Relaxed structures: Pbcn Mo2C(010) on Fm-3m Au(111)

3 cells of Mo2C(010) on 10 of Au(111), with [001] along [1-21]; the film is strained by +2.6% and −3.3% in the plane and +0.4% along its normal. The learned potential PET-MAD placed the film on the substrate, for up to three pairs of terminations. DFT then relaxed up to 6 Å on each side of the interface, with the rest of the substrate held and the rest of the film rigid, and the same atoms of each slab alone.

The interface (50 Au, 24 C and 48 Mo atoms), relaxed in r2SCAN+rVV10:
122
Lattice="0 5.0357 0 -14.5368 0 0 0 0 35.84" pbc="T T F"
Au -14.535 1.676 6.727
Au -11.628 1.676 6.727
Au -8.721 1.676 6.727
Au -5.813 1.676 6.727
Au -2.906 1.676 6.727
Au -13.082 4.194 6.727
Au -10.174 4.194 6.727
Au -7.267 4.194 6.727
Au -4.36 4.194 6.727
Au -1.452 4.194 6.727
Au -13.083 2.514 9.155
Au -10.176 2.514 9.155
Au -7.268 2.514 9.155
Au -4.361 2.514 9.155
Au -1.454 2.514 9.155
Au -11.629 5.032 9.155
Au -8.722 5.032 9.155
Au -5.814 5.032 9.155
Au -2.907 5.032 9.155
Au 0 5.032 9.155
Au -13.083 0.839 11.526
Au -10.176 0.839 11.526
Au -7.268 0.839 11.526
Au -4.361 0.839 11.526
Au -1.454 0.839 11.526
Au -11.629 3.357 11.526
Au -8.722 3.357 11.526
Au -5.815 3.357 11.526
Au -2.907 3.357 11.526
Au 0 3.357 11.526
Au -8.711 1.719 13.848
Au -4.373 4.166 13.844
Au -1.447 4.203 13.823
Au -14.534 1.686 13.918
Au -11.616 1.687 13.923
Au -2.951 1.724 13.892
Au -13.108 4.17 13.878
Au -10.18 4.19 13.877
Au -7.247 4.208 13.915
Au -5.803 1.668 14.075
Au -2.866 5.014 16.085
Au -8.765 0.133 16.174
Au -11.693 4.914 16.189
Au -0.082 0.02 16.289
Au -7.357 2.531 16.316
Au -1.48 2.579 16.278
Au -5.637 4.612 16.329
Au -13.118 2.416 16.369
Au -10.199 2.563 16.468
Au -4.567 2.026 17.02
C -2.694 2.617 18.44
Mo -1.708 0.889 18.506
C -7.627 2.519 18.544
C -12.521 2.578 18.52
Mo -6.639 0.815 18.573
Mo -11.372 0.961 18.588
Mo -8.743 4.138 18.581
Mo -13.447 4.307 18.569
Mo -3.834 4.291 18.556
C -10.051 0.04 19.93
C -5.219 0.042 19.906
C -0.347 0.066 19.874
Mo -4.007 1.767 19.954
Mo -13.659 1.742 20.096
Mo -8.845 1.684 20.09
Mo -11.252 3.422 20.063
Mo -6.445 3.395 20.078
Mo -1.57 3.419 20.05
Mo -1.608 0.909 21.436
Mo -3.936 4.241 21.436
Mo -11.311 0.907 21.479
Mo -6.437 0.897 21.474
C -5.171 2.564 21.532
Mo -8.797 4.222 21.489
Mo -13.667 4.258 21.476
C -10.056 2.567 21.563
C -0.371 2.58 21.556
C -12.48 0.059 23.026
C -7.614 0.051 23.023
C -2.78 0.061 23.01
Mo -13.701 1.732 23.031
Mo -8.851 1.711 23.04
Mo -3.995 1.723 23.026
Mo -11.249 3.433 23.039
Mo -6.396 3.41 23.018
Mo -1.563 3.433 23.032
Mo -11.238 0.901 24.522
Mo -6.393 0.901 24.522
Mo -1.547 0.901 24.522
C -12.471 2.575 24.53
C -7.625 2.575 24.53
C -2.78 2.575 24.53
Mo -13.704 4.248 24.52
Mo -8.858 4.248 24.52
Mo -4.013 4.248 24.52
C -10.05 0.055 26.034
C -5.205 0.055 26.034
C -0.359 0.055 26.034
Mo -13.668 1.725 26.064
Mo -8.822 1.725 26.064
Mo -3.977 1.725 26.064
Mo -11.276 3.422 26.067
Mo -6.43 3.422 26.067
Mo -1.585 3.422 26.067
Mo -11.293 0.9 27.511
Mo -6.447 0.9 27.511
Mo -1.602 0.9 27.511
Mo -13.644 4.241 27.502
Mo -8.798 4.241 27.502
Mo -3.952 4.241 27.502
C -10.047 2.573 27.597
C -5.202 2.573 27.597
C -0.356 2.573 27.597
Mo -13.475 1.739 28.9
Mo -8.629 1.739 28.9
Mo -3.783 1.739 28.9
Mo -11.471 3.403 28.899
Mo -6.625 3.403 28.899
Mo -1.78 3.403 28.899
C -12.476 0.051 29.095
C -7.63 0.051 29.095
C -2.785 0.051 29.095

The strained slab of Pbcn Mo2C(010) alone (24 C and 48 Mo atoms), relaxed in r2SCAN+rVV10:
72
Lattice="0 5.0357 0 -14.5368 0 0 0 0 24" pbc="T T F"
C -12.471 2.591 6.631
C -7.626 2.591 6.631
C -2.78 2.591 6.631
Mo -11.512 0.896 6.816
Mo -6.667 0.896 6.816
Mo -1.821 0.896 6.816
Mo -13.426 4.289 6.815
Mo -8.58 4.289 6.815
Mo -3.734 4.289 6.815
C -10.046 0.074 8.099
C -5.201 0.074 8.1
C -0.355 0.074 8.1
Mo -13.645 1.74 8.291
Mo -8.799 1.74 8.291
Mo -3.954 1.74 8.291
Mo -11.294 3.444 8.289
Mo -6.449 3.444 8.289
Mo -1.603 3.444 8.289
Mo -11.295 0.925 9.68
Mo -6.449 0.925 9.68
Mo -1.604 0.925 9.68
Mo -13.645 4.259 9.68
Mo -8.799 4.259 9.68
Mo -3.954 4.259 9.68
C -10.047 2.592 9.752
C -5.202 2.592 9.752
C -0.356 2.592 9.752
C -12.47 0.074 11.239
C -7.624 0.074 11.239
C -2.779 0.074 11.239
Mo -13.695 1.744 11.245
Mo -8.85 1.744 11.245
Mo -4.004 1.744 11.245
Mo -11.245 3.44 11.245
Mo -6.399 3.44 11.245
Mo -1.554 3.44 11.245
Mo -11.237 0.919 12.743
Mo -6.392 0.919 12.743
Mo -1.546 0.919 12.743
Mo -13.703 4.266 12.742
Mo -8.858 4.266 12.742
Mo -4.012 4.266 12.742
C -12.47 2.592 12.752
C -7.625 2.592 12.752
C -2.779 2.592 12.752
C -10.05 0.073 14.255
C -5.204 0.073 14.255
C -0.358 0.073 14.255
Mo -13.667 1.742 14.285
Mo -8.822 1.742 14.285
Mo -3.976 1.742 14.285
Mo -11.275 3.439 14.289
Mo -6.43 3.439 14.289
Mo -1.584 3.439 14.289
Mo -11.292 0.918 15.732
Mo -6.446 0.918 15.732
Mo -1.601 0.918 15.732
Mo -13.643 4.258 15.723
Mo -8.797 4.258 15.723
Mo -3.952 4.258 15.723
C -10.047 2.591 15.818
C -5.201 2.591 15.818
C -0.355 2.591 15.818
Mo -13.474 1.757 17.122
Mo -8.628 1.757 17.122
Mo -3.783 1.757 17.122
Mo -11.47 3.42 17.12
Mo -6.624 3.42 17.12
Mo -1.779 3.42 17.12
C -12.475 0.069 17.316
C -7.629 0.069 17.316
C -2.784 0.069 17.316

The interface (50 Au, 24 C and 48 Mo atoms), relaxed in r2SCAN+rVV10:
122
Lattice="0 5.0357 0 -14.5368 0 0 0 0 35.84" pbc="T T F"
Au -14.535 1.676 6.716
Au -11.628 1.676 6.716
Au -8.721 1.676 6.716
Au -5.813 1.676 6.716
Au -2.906 1.676 6.716
Au -13.082 4.194 6.716
Au -10.174 4.194 6.716
Au -7.267 4.194 6.716
Au -4.36 4.194 6.716
Au -1.452 4.194 6.716
Au -13.083 2.514 9.144
Au -10.176 2.514 9.144
Au -7.268 2.514 9.144
Au -4.361 2.514 9.144
Au -1.454 2.514 9.144
Au -11.629 5.032 9.144
Au -8.722 5.032 9.144
Au -5.814 5.032 9.144
Au -2.907 5.032 9.144
Au 0 5.032 9.144
Au -13.083 0.839 11.515
Au -10.176 0.839 11.515
Au -7.268 0.839 11.515
Au -4.361 0.839 11.515
Au -1.454 0.839 11.515
Au -11.629 3.357 11.515
Au -8.722 3.357 11.515
Au -5.815 3.357 11.515
Au -2.907 3.357 11.515
Au 0 3.357 11.515
Au -11.624 1.71 13.849
Au -2.911 1.636 13.856
Au -8.705 1.67 13.863
Au -5.824 1.679 13.854
Au -13.079 4.24 13.869
Au -10.193 4.223 13.889
Au -7.264 4.2 13.925
Au -4.35 4.194 13.857
Au -1.43 4.173 13.895
Au -14.514 1.708 13.955
Au -10.096 2.485 16.204
Au -4.42 2.518 16.202
Au -5.795 0.047 16.271
Au -11.683 0.185 16.326
Au -1.585 2.314 16.298
Au -7.271 2.481 16.308
Au -12.939 2.722 16.307
Au -8.73 4.949 16.289
Au -2.859 4.862 16.323
Au -0.015 5.021 16.261
C -9.665 5.018 18.382
C -4.93 5.02 18.385
C -0.031 5.021 18.439
Mo -13.287 1.481 18.617
Mo -8.452 1.548 18.603
Mo -3.59 1.469 18.589
Mo -11.008 3.532 18.574
Mo -6.137 3.455 18.592
Mo -1.317 3.526 18.632
Mo -6.161 0.841 19.92
Mo -11.031 0.854 19.877
C -9.739 2.509 19.872
C -4.865 2.495 19.876
C -0.028 2.503 19.883
Mo -3.568 4.148 19.884
Mo -8.437 4.16 19.916
Mo -1.304 0.873 19.952
Mo -13.295 4.134 19.95
Mo -13.402 1.658 21.503
Mo -8.574 1.663 21.488
Mo -3.712 1.665 21.478
Mo -10.888 3.341 21.474
Mo -6.027 3.343 21.49
Mo -1.197 3.347 21.505
C -12.133 5.027 21.457
C -7.301 5.02 21.458
C -2.465 5.016 21.461
Mo -10.905 0.823 22.946
Mo -6.065 0.825 22.948
C -12.136 2.503 22.941
C -7.3 2.503 22.935
C -2.463 2.503 22.942
Mo -8.538 4.18 22.948
Mo -3.695 4.184 22.95
Mo -1.22 0.824 22.959
Mo -13.38 4.182 22.957
Mo -13.332 1.663 24.48
Mo -8.486 1.663 24.48
Mo -3.641 1.663 24.48
Mo -10.958 3.342 24.48
Mo -6.113 3.342 24.48
Mo -1.267 3.342 24.48
C -9.724 5.021 24.481
C -4.878 5.021 24.481
C -0.033 5.021 24.481
Mo -10.964 0.819 25.956
Mo -6.118 0.819 25.956
Mo -1.273 0.819 25.956
C -9.724 2.502 25.95
C -4.878 2.502 25.95
C -0.033 2.502 25.95
Mo -13.329 4.184 25.958
Mo -8.483 4.184 25.958
Mo -3.637 4.184 25.958
Mo -13.437 1.649 27.53
Mo -8.591 1.649 27.53
Mo -3.746 1.649 27.53
Mo -10.858 3.352 27.528
Mo -6.012 3.352 27.528
Mo -1.167 3.352 27.528
C -12.147 5.017 27.547
C -7.301 5.017 27.547
C -2.456 5.017 27.547
Mo -10.863 0.994 28.753
Mo -6.018 0.994 28.753
Mo -1.172 0.994 28.753
Mo -13.433 4.004 28.75
Mo -8.588 4.004 28.75
Mo -3.742 4.004 28.75
C -12.143 2.502 29.105
C -7.297 2.502 29.105
C -2.452 2.502 29.105

The strained slab of Pbcn Mo2C(010) alone (24 C and 48 Mo atoms), relaxed in r2SCAN+rVV10:
72
Lattice="0 5.0357 0 -14.5368 0 0 0 0 24" pbc="T T F"
C -9.729 5.027 6.648
C -4.884 5.027 6.648
C -0.038 5.027 6.649
Mo -13.279 1.496 6.978
Mo -8.434 1.496 6.978
Mo -3.588 1.496 6.978
Mo -11.025 3.521 6.978
Mo -6.179 3.521 6.978
Mo -1.334 3.521 6.978
Mo -11.026 0.853 8.167
Mo -6.18 0.853 8.167
Mo -1.335 0.853 8.167
C -9.729 2.509 8.175
C -4.884 2.509 8.175
C -0.038 2.509 8.175
Mo -13.278 4.164 8.167
Mo -8.432 4.164 8.167
Mo -3.586 4.164 8.167
C -12.152 5.027 9.735
C -7.306 5.027 9.735
C -2.461 5.027 9.735
Mo -13.425 1.67 9.78
Mo -8.579 1.67 9.78
Mo -3.734 1.67 9.78
Mo -10.879 3.348 9.78
Mo -6.033 3.348 9.78
Mo -1.188 3.348 9.78
Mo -10.923 0.824 11.25
Mo -6.077 0.824 11.25
Mo -1.232 0.824 11.25
C -12.152 2.509 11.225
C -7.306 2.509 11.225
C -2.461 2.509 11.225
Mo -13.381 4.194 11.251
Mo -8.535 4.194 11.251
Mo -3.69 4.194 11.251
Mo -13.338 1.669 12.77
Mo -8.493 1.669 12.77
Mo -3.647 1.669 12.77
Mo -10.964 3.348 12.771
Mo -6.119 3.348 12.771
Mo -1.273 3.348 12.771
C -9.73 5.027 12.772
C -4.884 5.027 12.772
C -0.039 5.027 12.772
Mo -10.97 0.825 14.247
Mo -6.124 0.825 14.247
Mo -1.278 0.825 14.247
C -9.73 2.508 14.241
C -4.884 2.508 14.241
C -0.038 2.508 14.241
Mo -13.335 4.191 14.249
Mo -8.489 4.191 14.249
Mo -3.643 4.191 14.249
Mo -13.443 1.656 15.821
Mo -8.597 1.656 15.821
Mo -3.752 1.656 15.821
Mo -10.864 3.359 15.819
Mo -6.018 3.359 15.819
Mo -1.173 3.359 15.819
C -12.153 5.024 15.838
C -7.307 5.024 15.838
C -2.462 5.024 15.838
Mo -10.869 1.001 17.044
Mo -6.024 1.001 17.044
Mo -1.178 1.001 17.044
Mo -13.439 4.011 17.041
Mo -8.594 4.011 17.041
Mo -3.748 4.011 17.041
C -12.149 2.508 17.396
C -7.303 2.508 17.396
C -2.458 2.508 17.396
